Relaxed point defects in C5Yb2Ta2Hf (P2/m)

Each is one defect in a periodic cell, named by the atoms that it adds and removes. Nearby atoms may have rearranged, and its site needn't be the most stable one. Unless it was free, the lattice is the bulk crystal's, which may come from another functional.

One interstitial He atom (C40HeHf8Ta16Yb16), relaxed in r2SCAN with the lattice free:
81
Lattice="3.6896 0 -14.0873 -9.2729 -6.557 14.0836 -9.2729 6.557 14.0836" pbc="T T T"
C 0.914 0 -8.362
Hf -0.957 -3.278 -7.017
Hf -0.957 -0.001 -7.017
Hf -0.957 3.279 -7.017
C -0.021 -1.639 -5.663
C -0.022 1.638 -5.663
Ta -1.893 -1.639 -4.379
Ta 0.901 0.001 -4.399
Ta -1.89 1.636 -4.381
C -0.98 0.001 -3.215
Yb -2.823 -3.278 -1.653
Yb -2.823 -0.001 -1.653
Yb -2.826 3.255 -1.686
C -4.902 -3.292 0.008
C -4.902 0.013 0.008
C -0.703 0.013 0.046
C -4.948 3.295 0.005
Yb -2.782 -0.001 1.707
Yb -5.561 -4.917 1.794
Yb -5.541 -1.639 1.797
Yb -5.561 1.639 1.794
Yb -5.574 4.918 1.796
C -7.448 -4.923 3.197
C -7.446 -1.639 3.186
C -7.448 1.644 3.197
C -7.452 4.918 3.192
C -4.625 -3.28 3.269
C -4.625 0.001 3.269
C -4.627 3.278 3.267
Ta -3.711 -1.639 4.433
Ta -3.715 1.635 4.435
Ta -6.506 -3.279 4.453
Ta -6.506 0 4.453
Ta -6.508 3.278 4.452
C -8.359 -3.278 5.721
C -5.583 -1.639 5.716
C -8.359 0 5.721
C -5.583 1.638 5.716
C -8.359 3.279 5.722
Hf -7.439 -4.918 7.068
Hf -7.439 -1.639 7.067
Hf -10.23 0 7.067
Hf -7.439 1.639 7.068
Hf -7.438 4.918 7.07
C -6.518 -3.278 8.416
C -9.296 -1.639 8.421
C -6.518 0 8.416
C -9.295 1.64 8.421
C -6.518 3.279 8.416
Ta -8.369 -3.279 9.685
Ta -11.162 -1.639 9.708
Ta -8.369 0 9.685
Ta -11.163 1.643 9.703
Ta -8.372 3.278 9.684
C -7.429 -4.913 10.94
C -10.251 -3.279 10.871
C -7.425 -1.639 10.945
C -10.251 0 10.871
C -7.429 1.634 10.94
C -10.253 3.277 10.869
C -7.431 4.918 10.952
Yb -9.317 -4.918 12.343
Yb -9.303 -1.639 12.342
Yb -9.317 1.639 12.343
Yb -9.337 4.918 12.34
Yb -12.099 0.023 12.398
C -9.93 -3.262 14.131
He -12.079 -1.639 14.12
C -14.221 -0.016 14.089
C -9.93 -0.017 14.131
C -9.976 3.265 14.13
Yb -12.051 -3.301 15.825
Yb -12.051 0.023 15.825
Yb -12.055 3.279 15.791
C -13.9 0.001 17.35
Ta -12.99 -1.639 18.514
Ta -15.781 0 18.536
Ta -12.988 1.643 18.518
C -14.854 -1.639 19.801
C -14.856 1.64 19.8
C -15.791 0 22.5
